Relaxed crystal structures

DyRhH2 (P4/mmm), relaxed in r2SCAN:
{"group": "P4/mmm", "cell": {"a": 3.617, "c": 3.485}, "sites": [["Dy", "1a", 0, 0, 0], ["Rh", "1d", 0.5, 0.5, 0.5], ["H", "2e", 0, 0.5, 0.5]]}

Li2SrRh (Pmmn), relaxed in r2SCAN:
{"group": "Pmmn", "origin": 2, "cell": {"a": 4.493, "b": 5.747, "c": 6.421}, "sites": [["Li", "4e", 0.25, 0.025, 0.096], ["Sr", "2a", 0.25, 0.25, 0.5869], ["Rh", "2b", 0.25, 0.75, 0.7641]]}

Y2RhGe (P21/m), relaxed in r2SCAN:
{"group": "P2_1/m", "cell": {"a": 5.786, "b": 4.182, "c": 7.932, "beta": 111.43}, "sites": [["Y", "2e", 0.187, 0.25, 0.4131], ["Y", "2e", 0.7229, 0.25, 0.9418], ["Rh", "2e", 0.1455, 0.25, 0.7865], ["Ge", "2e", 0.6281, 0.25, 0.295]]}

Sr2RhCu (R3m), relaxed in r2SCAN:
{"group": "R3m", "cell": {"a": 4.265, "c": 23.762}, "sites": [["Sr", "3a", 0, 0, 0], ["Sr", "3a", 0, 0, 0.1658], ["Rh", "3a", 0, 0, 0.4161], ["Cu", "3a", 0, 0, 0.7497]]}

Sr2RhCu (Amm2), relaxed in r2SCAN:
{"group": "Amm2", "cell": {"a": 4.356, "b": 4.463, "c": 11.028}, "sites": [["Sr", "2a", 0, 0, 0.14], ["Sr", "2b", 0.5, 0, 0.8586], ["Rh", "2a", 0, 0, 0.4488], ["Cu", "2b", 0.5, 0, 0.5512]]}
